Relaxed structures: Li on InGaAs2(001)

The contact is strained to fit the semiconductor's face, in one or more orientations, and the learned potential PET-MAD chose the terminations. DFT then relaxed each cell, with the semiconductor's middle held.

A periodic cell with two interfaces (As29Ga12In11Li34), relaxed in r2SCAN:
86
Lattice="4.1541 4.1541 0 -8.3083 4.1541 0 0.082 0.0487 35.1225" pbc="T T T"
As -6.231 4.154 0
As -2.077 4.154 0
As 2.077 4.154 0
In -2.077 2.077 1.597
In 2.077 2.077 1.597
In -2.077 6.231 1.597
As 0 2.077 3.195
As -4.154 6.231 3.195
As 0 6.231 3.195
Ga -4.154 4.154 4.557
Ga 0 4.154 4.557
Ga 4.154 4.154 4.557
As -6.229 4.131 5.944
As -2.082 4.14 5.898
As 2.079 4.167 5.92
In -2.084 2.098 7.514
In -6.144 6.25 7.496
In -2.138 6.161 7.522
As 0.007 2.089 9.148
As -4.119 6.185 9.236
As -0.036 6.257 9.154
Li -6.667 4.329 9.73
Li 2.954 4.076 9.795
Ga 0.008 4.175 10.524
Li -4.026 4.113 10.71
Li -2.243 2.153 10.829
Li -1.906 6.169 10.91
Li 0.338 1.798 11.812
Li -4.469 6.559 11.871
As 1.971 4.124 12.147
As -1.978 4.134 12.29
As -6.215 4.159 12.358
Li -2.013 2.018 13.691
Li 0.042 4.432 13.713
Ga -4.146 4.176 13.788
Li 2.03 2.184 13.88
Li -1.996 6.225 13.864
Ga 0.067 0.277 14.138
As -4.17 6.313 15.282
As -3.953 2.234 15.362
Li -1.778 2.061 16.684
Li -1.967 6.606 16.728
Li -3.736 4.281 16.817
Li -6.276 6.04 16.817
Li 0.119 4.396 17.009
Li -4.3 8.113 17.15
Li 0.077 2.105 19.079
Li -4.031 2.257 19.192
Li -4.051 6.127 19.302
Li -6.164 4.216 19.461
Li -1.896 4.196 19.522
Li 2.088 4.169 19.455
In -4.094 4.156 21.474
Li 0.081 0.165 21.701
Li -6.087 6.272 21.702
Li -1.981 2.1 21.802
Li 0.113 4.272 21.849
Li -2.009 6.283 21.872
As -1.973 4.161 23.222
As 2.186 4.16 23.231
As -6.221 4.213 23.255
Li 0.641 2.138 23.888
Li -4.233 6.78 23.853
Li -4.07 4.097 24.596
In -2.081 2.069 24.923
Li -1.889 6.109 24.856
Li 2.184 3.376 25.79
Li -6.242 4.66 25.95
As 0.095 2.092 26.45
As -4.023 6.254 26.377
As -4.199 2.168 26.468
Ga -3.991 4.241 27.833
Ga 0.038 4.205 27.813
Ga -4.098 8.283 27.866
As -6.129 4.204 29.196
As -1.975 4.207 29.235
As 2.129 4.196 29.203
In -1.995 2.126 30.8
In -6.149 6.28 30.8
In -1.995 6.28 30.8
As -4.072 2.126 32.397
As 0.082 2.126 32.397
As -4.072 6.28 32.397
Ga -8.226 4.203 33.76
Ga -4.072 4.203 33.76
Ga 0.082 4.203 33.76

A periodic cell with two interfaces (As36Ga16In16Li38), relaxed in r2SCAN:
106
Lattice="8.3083 0 0 0 8.3083 0 1.8265 -2.124 33.2107" pbc="T T T"
As 2.077 0 0
As 6.231 0 0
As 2.077 4.154 0
As 6.231 4.154 0
In 2.077 2.077 1.597
In 6.231 2.077 1.597
In 2.077 6.231 1.597
In 6.231 6.231 1.597
As 4.154 2.077 3.195
As 8.308 2.077 3.195
As 4.154 6.231 3.195
As 8.308 6.231 3.195
Ga 4.154 0 4.557
Ga 8.308 0 4.557
Ga 4.154 4.154 4.557
Ga 8.308 4.154 4.557
As 2.066 -0.042 5.911
As 6.246 -0.027 5.941
As 2.071 4.197 5.912
As 6.238 4.182 5.931
In 1.844 2.072 7.415
In 6.096 2.082 7.505
In 2.158 6.239 7.591
In 6.501 6.226 7.604
As 3.906 2.023 9.128
As 8.151 2.132 9.215
As 4.332 6.198 9.153
As 8.556 6.249 9.415
Li 1.575 3.942 9.818
Li 1.447 0.261 9.998
Li 7.126 -0.12 10.097
Li 7.128 4.328 10.109
Li 5.944 2.096 10.55
Ga 4.147 -0.104 10.729
Ga 4.17 4.183 10.736
Li 2.216 6.161 11.576
Li 3.409 2.062 11.767
Li 5.531 6.19 11.785
Ga 8.191 1.644 12.078
Li 5.789 0.687 12.844
Li 1.986 0.395 12.909
Li 5.735 3.544 13.041
Li 1.966 3.659 13.125
Li 8.005 7.421 13.157
Li 3.917 -0.799 13.839
Li 8.032 4.803 14.234
As 6.012 6.246 14.249
As 1.753 6.274 14.177
As 3.877 1.948 14.295
Ga 8.051 2.127 14.42
Li 3.872 4.889 14.705
Li 1.865 0.481 15.382
Li 5.923 0.502 15.37
Li 8.026 7.133 15.823
Li 5.691 3.389 15.905
Li 2.098 3.305 15.951
Li 2.421 6.33 16.617
Li 5.265 6.386 16.646
Li 3.904 1.407 16.892
Li 8.049 1.511 17.207
As 3.879 4.365 17.603
As 1.813 0.218 17.923
As 5.99 0.227 17.925
Li 8.053 -0.81 18.758
Li 2.464 2.606 19.008
Li 5.323 2.616 18.992
Li 2.392 5.923 19.208
Li 5.419 5.917 19.206
Li 3.903 -0.02 19.28
Li 1.763 0.247 20.618
Li 6.043 0.276 20.613
In 8.035 5.749 20.88
As 3.9 2.104 21.199
As 3.914 6.307 21.24
Li 2.449 4.226 21.82
Li 5.358 4.219 21.817
In 8.055 0.204 22.745
In 8.057 3.301 22.653
In 3.905 0.037 22.858
Li 3.905 2.765 23.776
Li 3.905 5.579 23.806
Li 8.063 5.808 24.059
As 1.818 4.091 24.436
As 5.991 4.091 24.436
As 1.792 -0.032 24.517
As 6.015 -0.032 24.52
Ga 1.805 2.067 25.918
Ga 6.001 2.068 25.918
Ga 1.836 6.161 25.918
Ga 5.972 6.16 25.917
As 3.903 2.031 27.286
As 8.058 2.034 27.296
As 3.904 6.177 27.285
As 8.058 6.185 27.281
In 3.904 -0.047 28.888
In 8.058 -0.047 28.888
In 3.904 4.107 28.888
In 8.058 4.107 28.888
As 1.826 -0.047 30.485
As 5.981 -0.047 30.485
As 1.826 4.107 30.485
As 5.981 4.107 30.485
Ga 1.826 2.03 31.848
Ga 5.981 2.03 31.848
Ga 1.826 6.184 31.848
Ga 5.981 6.184 31.848

A periodic cell with two interfaces (As38Ga15In16Li44), relaxed in r2SCAN:
113
Lattice="4.1541 4.1541 0 -8.3083 8.3083 0 -1.8184 1.5094 35.6192" pbc="T T T"
As -2.077 4.154 0
As 2.077 4.154 0
As -6.231 8.308 0
As -2.077 8.308 0
In -2.077 2.077 1.597
In -6.231 6.231 1.597
In -2.077 6.231 1.597
In -6.231 10.385 1.597
As 0 2.077 3.195
As -4.154 6.231 3.195
As 0 6.231 3.195
As -4.154 10.385 3.195
Ga -4.154 4.154 4.557
Ga 0 4.154 4.557
Ga -8.308 8.308 4.557
Ga -4.154 8.308 4.557
As -2.069 4.083 5.893
As 2.081 4.115 5.943
As -6.255 8.382 5.924
As -2.07 8.359 5.884
In -2.03 6.224 7.374
In -6.239 6.305 7.487
In -1.994 2.013 7.578
In -6.408 10.394 7.659
As 0.014 6.124 9.064
As -4.066 6.172 9.062
As -4.175 10.291 9.115
As -0.097 2.165 9.392
Li -1.21 8.232 9.511
Li -2.091 4.251 9.789
Ga -4.013 8.221 10.447
Li -4.67 12.364 10.387
Li 0.533 4.282 10.767
Li -6.49 6.418 10.763
Li -6.249 10.04 11.087
Ga 0.284 6.913 11.46
Li -4.151 5.725 11.633
Li -1.367 2.079 11.847
As -1.894 8.166 11.982
Ga -1.735 5.442 12.376
As -5.454 7.961 12.396
As 2.279 3.8 12.551
Li -7.837 7.79 13.127
Li 0.256 4.462 13.778
Li -3.339 7.373 13.92
Li -6.025 6.034 13.958
Li 0.183 7.68 13.991
Li -5.879 9.868 14.044
Li 2.933 4.854 14.723
As -1.937 5.345 14.887
As -7.373 7.819 15.613
Li -2.181 3.309 16.464
Li 0.129 5.008 16.602
Li -3.83 5.572 16.555
Li -3.079 9.767 16.632
Li -1.667 7.284 16.699
Li -5.476 11.435 16.793
Li -7.966 9.871 16.85
Li -5.448 8.036 17.307
Li -0.479 3.313 18.91
Li 2.014 4.862 18.865
Li -3.659 11.624 18.878
Li 0.382 7.168 19.089
Li -5.269 5.508 19.292
Li -2.039 5.616 19.312
Li -3.607 8.204 19.361
Li -6.288 10.003 19.448
As -5.879 7.718 20.45
As -1.501 7.592 20.75
In 0.243 4.989 21.121
Li -1.073 2.198 21.484
Li -3.386 3.969 21.799
Li -3.864 11.949 21.915
Li -3.792 7.48 21.981
Li -1.726 9.752 22.12
Li -6.019 9.513 22.291
Li -1.424 6.356 22.921
Li 1.688 4.925 23.664
As -3.871 9.829 23.662
As -8.204 9.917 23.69
As -3.665 5.459 23.905
Li -1.281 3.987 24.194
Li -1.76 9.762 25.023
Li -6.002 9.914 25.022
In 0.254 6.941 25.238
In -3.819 7.724 25.265
In -3.962 11.961 25.302
Li 0.143 2.616 26.022
Li -3.779 5.221 26.757
As -1.842 3.6 26.895
As -5.959 7.763 26.923
As -6.087 11.931 26.871
As -1.77 7.756 26.976
Ga 2.349 5.7 28.281
Ga -5.956 9.922 28.307
Ga -1.713 5.615 28.377
Ga -1.879 9.833 28.384
As -3.881 5.672 29.685
As 0.324 5.661 29.721
As -8.04 9.811 29.679
As -3.927 9.822 29.716
In 0.259 3.586 31.296
In -3.896 7.741 31.296
In 0.259 7.741 31.296
In -3.895 11.895 31.296
As -1.818 3.586 32.894
As -5.973 7.741 32.894
As -1.818 7.741 32.894
As -5.973 11.895 32.894
Ga -1.818 5.663 34.256
Ga 2.336 5.664 34.256
Ga -5.973 9.818 34.256
Ga -1.818 9.818 34.256

A periodic cell with two interfaces (As47Ga19In20Li55), relaxed in r2SCAN:
141
Lattice="4.1541 4.1541 0 -12.4624 8.3083 0 1.9562 -3.4379 35.2857" pbc="T T T"
As -6.231 4.154 0
As -2.077 4.154 0
As 2.077 4.154 0
As -10.385 8.308 0
As -6.231 8.308 0
In -2.077 2.077 1.597
In 2.077 2.077 1.597
In -6.231 6.231 1.597
In -2.077 6.231 1.597
In -6.231 10.385 1.597
As 0 2.077 3.195
As -8.308 6.231 3.195
As -4.154 6.231 3.195
As 0 6.231 3.195
As -8.308 10.385 3.195
Ga 0 0 4.557
Ga -4.154 4.154 4.557
Ga 0 4.154 4.557
Ga -8.308 8.308 4.557
Ga -4.154 8.308 4.557
As -2.076 4.144 5.929
As 2.067 4.128 5.915
As -6.228 4.159 5.896
As -10.374 8.304 5.919
As -6.243 8.332 5.936
In -2.042 2.043 7.507
In 2.094 2.058 7.539
In -6.353 6.221 7.481
In -2.016 6.251 7.482
In -6.287 10.412 7.558
As -0.004 2.09 9.136
As -4.192 6.313 9.067
As -8.339 6.216 9.195
As 0.027 6.244 9.168
As -8.33 10.374 9.194
Ga -4.161 4.223 10.393
Ga 0.008 0.017 10.553
Li 0.039 4.112 10.621
Li -2.137 6.125 10.596
Ga -4.135 8.33 10.626
Li -8.374 8.328 10.679
Li -1.918 2.146 10.769
Li 2.055 2.135 10.791
Li -6.373 6.37 10.765
Li -6.265 10.325 10.845
As -6.108 4.089 11.945
As -10.511 8.325 12.059
Li -4.141 2.153 12.199
As -2.391 4.228 12.245
As 2.11 4.232 12.2
As -5.949 8.284 12.378
Li -4.658 6.126 12.761
Li 2.147 2.018 13.606
Li -0.03 4.007 13.625
Li -10.48 6.363 13.647
Li -8.361 8.171 13.598
Li 0.081 0.2 13.707
Li -2.114 2.084 13.715
Li -7.8 4.782 13.702
Li -2.112 6.293 13.71
Li -4.223 4.09 14.331
Li -5.833 7.449 15.08
As -0.192 5.985 15.424
Li 1.912 4.516 15.731
Ga -10.066 8.201 15.807
Li -1.661 3.754 15.941
Li 4.243 2.266 16.017
Li 0.577 1.863 16.239
Li -8.866 5.835 16.19
Li -2.695 6.385 16.239
Li -5.82 4.937 16.634
Li -7.763 8.197 17.576
Li -3.658 3.196 17.835
Li 0.006 4.698 17.879
Li -4.555 7.325 18.014
Li -0.627 0.123 18.132
Li 2.327 1.402 18.292
Li -10.468 7.007 18.367
Li -7.761 5.814 19.039
Li -2.179 6.03 19.262
Li -1.41 2.242 19.8
As -8.769 7.975 20.002
As -3.942 1.946 20.118
Li -6.138 8.179 20.091
Li 1.086 3.694 20.158
As -3.55 7.939 20.401
Li 3.748 2.141 20.479
Li -4.974 4.261 20.459
Li 1.11 0.422 20.948
Li -9.706 6.497 21.875
Li -2.694 3.171 22.035
Li -6.843 5.656 21.985
Li -2.341 6.539 22.114
As 0.011 2.515 22.263
Li -7.789 8.483 22.276
Li -0.098 4.943 22.356
Li -1.261 0.297 22.474
As 0.43 -1.523 22.745
In -4.945 7.77 22.777
As -4.301 4.919 23.14
Li 2.325 1.388 23.398
Li -6.523 4.47 24.449
Li -6.603 9.439 24.411
In -8.318 6.951 24.528
In -4.267 2.476 24.71
Li -2.181 4.721 24.698
In -0.165 2.268 24.961
In 0 -0.549 25.172
Li -4.359 6.342 25.265
Li 3.934 0.707 26.508
As 1.966 2.739 26.521
As -2.267 2.835 26.524
As -6.382 2.864 26.498
Li -8.49 4.633 26.46
As 2.082 -1.471 26.625
As -6.402 6.98 26.556
Ga -2.274 0.699 27.897
Ga -2.179 4.944 27.916
Ga 1.799 0.677 28.015
Ga -6.225 4.908 27.971
Ga -6.394 8.958 28.155
As -0.142 4.872 29.335
As -0.235 0.714 29.352
As 3.936 0.717 29.393
As -8.379 4.859 29.368
As -4.211 4.878 29.361
In -0.121 -1.361 30.963
In -4.275 2.793 30.963
In -0.121 2.793 30.963
In -8.429 6.947 30.963
In -4.275 6.947 30.963
As 1.956 -1.361 32.56
As -6.352 2.793 32.56
As -2.198 2.793 32.56
As 1.956 2.793 32.56
As -6.352 6.947 32.56
Ga -2.198 0.716 33.923
Ga 1.956 0.716 33.923
Ga -6.352 4.87 33.923
Ga -2.198 4.87 33.923
Ga -6.352 9.024 33.923
